Relaxed surfaces of InLi3Bi2 (I-42d)

Miller indices refer to the conventional cell with roughly a = 6.7 Å, c = 13.4 Å. A slab's termination, or an adsorbate's site, needn't be the most stable one. Unless it was free, the lattice is the bulk crystal's, which may come from another functional.

A (112) slab (12 Bi, 6 In and 18 Li atoms), relaxed in r2SCAN+rVV10 with the first 12 atoms held:
36
Lattice="8.2577 0 0 0 9.5624 0 0 0 24.2674" pbc="T T F"
Li 8.147 4.781 11.128
Li 4.018 7.172 11.128
Li 0.063 0 11.252
Li 4.192 2.391 11.252
Bi 1.372 2.431 12.132
Bi 5.501 9.522 12.132
Bi 5.454 4.822 12.197
Bi 1.325 7.131 12.197
In 2.721 0 13.139
In 6.85 2.391 13.139
Li 2.721 4.781 13.139
Li 6.85 7.172 13.139
Li 2.654 0.076 7.532
Li 6.783 2.315 7.532
Li 2.81 4.729 7.478
Li 6.939 7.224 7.478
Bi 8.228 4.762 8.215
Bi 4.099 7.19 8.215
Bi 8.214 0.018 8.282
Bi 4.085 2.373 8.282
Li 5.484 0.036 9.226
Li 1.356 2.355 9.226
In 5.442 4.738 9.209
In 1.313 7.215 9.209
Li 5.339 0.087 14.944
Li 1.21 2.303 14.944
Li 5.556 4.762 15.002
Li 1.427 7.191 15.002
Bi 2.718 0.02 16.208
Bi 6.847 2.371 16.208
Bi 2.742 4.614 16.202
Bi 6.871 7.339 16.202
In 8.19 4.857 16.666
In 4.062 7.096 16.666
Li 0.034 0.068 17.011
Li 4.163 2.323 17.011

A (102) slab (20 Bi, 10 In and 30 Li atoms), relaxed in r2SCAN+rVV10:
60
Lattice="6.7616 0 0 0 19.084 0 0 0 24.1532" pbc="T T F"
Bi 5.035 12.021 6.893
Bi 5.065 7.081 7.065
Bi 5.124 2.365 7.198
Bi 5.067 16.688 7.165
Li 2.019 7.544 7.343
Li 3.35 14.378 7.414
Li 3.489 0.144 7.458
Li 3.639 4.653 7.5
Li 6.581 0.02 7.618
Li 6.575 4.705 7.658
In 6.448 14.268 7.889
In 5.96 9.562 7.993
Bi 1.747 9.491 9.532
Li 3.481 11.872 9.462
Li 0.136 11.877 9.621
Bi 1.729 0.032 9.698
In 3.596 2.387 9.661
Li 6.744 2.471 9.684
Bi 1.805 4.811 9.674
Li 3.609 7.07 9.686
Li 6.664 7.084 9.679
Li 0.113 16.701 9.651
In 3.491 16.745 9.667
Bi 1.822 14.263 9.814
Bi 5.114 11.851 11.919
Li 3.508 19.005 11.942
In 0.088 9.451 12.029
Li 0.038 0.004 12.059
Li 3.375 4.67 12.084
In 0.088 4.78 12.125
Bi 5.06 7.116 12.077
Li 3.375 9.561 12.069
Li 0.038 14.228 12.094
Bi 5.199 16.658 12.077
Bi 5.114 2.381 12.234
Li 3.508 14.311 12.211
Bi 1.822 19.052 14.339
Li 0.136 2.355 14.532
Li 6.664 7.147 14.475
Li 3.609 7.161 14.467
Bi 1.805 9.421 14.479
In 3.596 11.845 14.493
Li 6.744 11.761 14.47
Bi 1.729 14.2 14.455
Li 0.113 16.615 14.503
In 3.491 16.571 14.486
Bi 1.747 4.74 14.622
Li 3.481 2.359 14.691
In 5.96 4.67 16.16
In 6.448 19.047 16.264
Li 6.575 9.526 16.495
Li 6.581 14.212 16.535
Li 3.639 9.578 16.653
Li 3.489 14.088 16.696
Li 3.35 18.937 16.739
Li 2.019 6.688 16.81
Bi 5.124 11.867 16.955
Bi 5.067 16.628 16.988
Bi 5.065 7.15 17.088
Bi 5.035 2.21 17.26

A (112) slab (24 Bi, 12 In and 36 Li atoms), relaxed in r2SCAN+rVV10 with the first 32 atoms held:
72
Lattice="9.5624 0 0 0 16.5155 0 0 0 26.1547" pbc="T T F"
Li 4.781 0.111 11.128
Li 7.172 4.239 11.128
Li 4.781 8.368 11.128
Li 7.172 12.497 11.128
Li 2.391 4.065 11.252
Li 0 8.194 11.252
Li 2.391 12.323 11.252
Li 0 16.452 11.252
Bi 9.522 2.757 12.132
Bi 2.431 6.886 12.132
Bi 9.522 11.014 12.132
Bi 2.431 15.143 12.132
Bi 4.822 2.803 12.197
Bi 7.131 6.932 12.197
Bi 4.822 11.061 12.197
Bi 7.131 15.19 12.197
In 2.391 1.408 13.139
Li 7.172 1.408 13.139
In 0 5.537 13.139
Li 4.781 5.537 13.139
In 2.391 9.665 13.139
Li 7.172 9.665 13.139
In 0 13.794 13.139
Li 4.781 13.794 13.139
Li 0 2.879 15.026
Li 2.391 7.008 15.026
Li 0 11.137 15.026
Li 2.391 15.265 15.026
Li 4.781 2.705 15.15
Li 7.172 6.834 15.15
Li 4.781 10.963 15.15
Li 7.172 15.091 15.15
Li 7.314 1.34 7.404
Li 7.314 9.598 7.404
Li 4.788 5.536 7.48
Li 4.788 13.793 7.48
Bi 4.76 0.163 8.128
Bi 4.76 8.421 8.128
Bi 2.331 4.268 8.208
Bi 0.116 8.149 8.227
Bi 2.331 12.526 8.208
Bi 0.116 16.407 8.227
Bi 7.267 4.191 8.251
Bi 7.267 12.449 8.251
Li 0.152 2.625 9.193
In 4.713 2.923 9.238
Li 2.531 7.052 9.239
In 7.149 7.073 9.2
Li 0.152 10.883 9.193
In 4.713 11.181 9.238
Li 2.531 15.309 9.239
In 7.149 15.331 9.2
Li 0.097 5.518 9.582
Li 0.097 13.775 9.582
Bi 4.825 5.417 16.141
Bi 0.049 5.578 16.09
Bi 4.825 13.675 16.141
Bi 0.049 13.836 16.09
Bi 2.386 1.473 16.285
Bi 7.158 1.51 16.263
Bi 2.386 9.731 16.285
Bi 7.158 9.768 16.263
Li 2.374 4.271 16.684
In 4.814 8.189 16.67
Li 2.374 12.529 16.684
In 4.814 16.446 16.67
Li 9.52 0.023 16.865
Li 9.52 8.281 16.865
In 7.375 4.397 17.641
In 7.375 12.655 17.641
Li 4.991 2.835 17.849
Li 4.991 11.093 17.849

A (110) slab (12 Bi, 6 In and 18 Li atoms), relaxed in r2SCAN+rVV10:
36
Lattice="8.2577 0 0 -2.7212 7.7965 0 0 0 26.4936" pbc="T T F"
Bi 4.171 2.912 6.98
Li 1.479 1.986 7.085
Bi -1.412 6.88 7.122
Li 4.169 5.702 7.515
Li 6.703 4.005 7.571
In 3.829 0.303 7.9
Li 5.652 1.963 9.535
Li 2.907 3.722 9.541
Bi 0.133 2.935 9.601
In 5.533 7.778 9.612
Li -0.136 5.856 9.66
Bi 2.765 6.663 9.762
Li 1.371 2.01 12.041
Bi 4.186 2.886 12.027
In -1.298 3.904 12.03
Li 4.254 5.773 12.144
Bi -1.349 6.867 12.081
Li 1.401 7.788 12.063
Li 0.125 5.773 14.35
Bi 2.78 6.867 14.412
Li 5.53 7.788 14.431
Li 5.499 2.01 14.453
Bi 0.057 2.886 14.467
In 2.831 3.904 14.464
Bi -1.364 6.663 16.732
Li 3.992 5.856 16.834
Bi 4.262 2.935 16.893
In 1.405 7.778 16.882
Li 1.523 1.963 16.958
Li -1.222 3.722 16.953
In 7.958 0.303 18.593
Li 2.574 4.005 18.923
Li 0.04 5.702 18.979
Li 5.608 1.986 19.408
Bi 2.717 6.88 19.372
Bi 0.042 2.912 19.514

A (213) slab (20 Bi, 10 In and 30 Li atoms), relaxed in r2SCAN+rVV10 with the first 26 atoms held:
60
Lattice="8.2577 0 0 2.7683 14.8638 0 0 0 28.1936" pbc="T T F"
Li 4.018 14.631 11.499
In 2.721 7.183 11.559
Bi 5.454 12.083 11.915
Li 5.553 2.042 12.246
In 6.85 9.49 12.186
Bi 9.583 14.312 12.521
Li 2.721 11.797 12.813
Li 1.424 4.349 12.873
Bi 2.733 1.772 13.084
Li 5.379 6.688 13.38
Li 6.85 14.104 13.44
Bi 6.862 4.157 13.732
Li 9.508 8.995 14.007
In 8.211 1.547 14.067
Bi 2.686 6.446 14.423
In 4.082 3.854 14.694
Li 5.553 11.269 14.754
Bi 6.815 8.676 15.029
Li 8.211 6.161 15.321
Li 9.682 13.576 15.381
Bi 2.733 11 15.592
Li 2.611 1.052 15.888
Li 4.082 8.467 15.948
Bi 6.862 13.384 16.24
Li 6.739 3.359 16.515
In 8.211 10.774 16.575
Li 4.324 0.969 7.807
Bi 8.452 13.208 8.047
Bi 1.23 0.382 8.485
Li 8.24 3.105 8.784
Bi 5.468 3.082 9.289
In 5.955 13.416 9.37
Li 8.428 7.513 9.737
Li 2.602 12.734 9.658
In 6.7 0.533 9.768
Bi 1.557 5.072 10.006
Li 2.766 2.409 10.174
Bi 5.533 7.394 10.551
Li 4.191 9.837 10.622
Li 7.095 4.885 10.943
Li 8.174 12.252 10.876
Bi 9.622 9.787 11.078
Li 4.188 4.647 11.244
Bi 8.218 0.829 16.95
Li 2.744 5.626 17.125
In 4.036 13.073 17.33
Li 5.516 0.589 17.561
Bi 4.045 3.039 17.629
Li 6.826 8.067 17.808
Bi 8.231 5.251 18.279
Li 1.354 2.763 18.427
Li 2.775 10.572 18.421
In 5.395 5.338 18.656
Li 6.584 12.533 18.9
Bi 4.117 7.843 19.017
In 9.544 7.61 19.165
Bi 8.126 10.066 19.524
Bi 4.17 12.591 20.173
Li 5.352 10.045 20.258
Li 9.964 11.742 20.817

A (111) slab (20 Bi, 10 In and 30 Li atoms), relaxed in r2SCAN+rVV10 with the first 20 atoms held:
60
Lattice="9.5624 0 0 -4.7812 14.2892 0 0 0 25.7597" pbc="T T F"
Bi -2.431 11.117 11.17
Bi 2.431 11.09 11.246
Li 2.391 5.444 11.736
Li 7.172 5.645 11.807
In 0 12.689 11.771
Li 4.781 12.689 11.771
Bi 0.04 7.144 12.297
Bi 4.741 7.117 12.373
Li 4.781 1.472 12.862
Li 0 1.673 12.933
In -2.391 8.717 12.898
Li 2.391 8.717 12.898
Bi 7.131 3.172 13.423
Bi 2.431 3.145 13.499
In 0 4.745 14.024
Li 4.781 4.745 14.024
Li -2.391 11.789 13.988
Li 2.391 11.99 14.06
Bi 4.822 13.489 14.549
Bi -0.04 13.462 14.625
Li 2.302 7.059 7.144
Bi -0.042 8.682 7.547
Li -2.327 6.979 7.561
Bi 4.75 8.624 7.682
Li 4.836 3.295 8.534
Li -2.371 9.946 8.532
Li -0.05 3.14 8.685
In 2.272 9.605 8.766
Bi 2.389 4.719 8.913
Bi 7.202 4.662 9.013
Li -0.024 6.345 9.462
In 4.853 6.282 9.511
Li -2.429 13.662 9.641
Li 2.464 13.525 9.704
Bi 4.806 0.748 10.028
Bi -0.009 0.728 10.133
Li -0.11 9.555 10.468
In 2.344 2.338 10.645
Li 4.827 9.356 10.57
Li 7.219 2.35 10.675
Li -0.073 7.752 15.074
Li 4.849 7.933 15.087
Li 2.532 0.774 15.188
In 7.113 0.783 15.174
Bi -2.357 9.52 15.817
Bi 2.29 9.55 15.864
Li -0.045 11.045 16.033
In 4.749 11.016 15.991
Li 0.114 1.715 16.21
Li 7.161 3.78 16.2
Li 2.371 3.8 16.365
In 2.467 6.873 16.85
Bi -0.028 5.455 16.977
Bi 4.979 5.616 17.021
Li -2.285 7.167 17.321
Li -0.004 14.269 17.473
In 4.694 2.892 17.914
Bi 2.345 1.33 18.06
Bi 7.241 1.447 18.064
Li 0.165 3.091 18.65
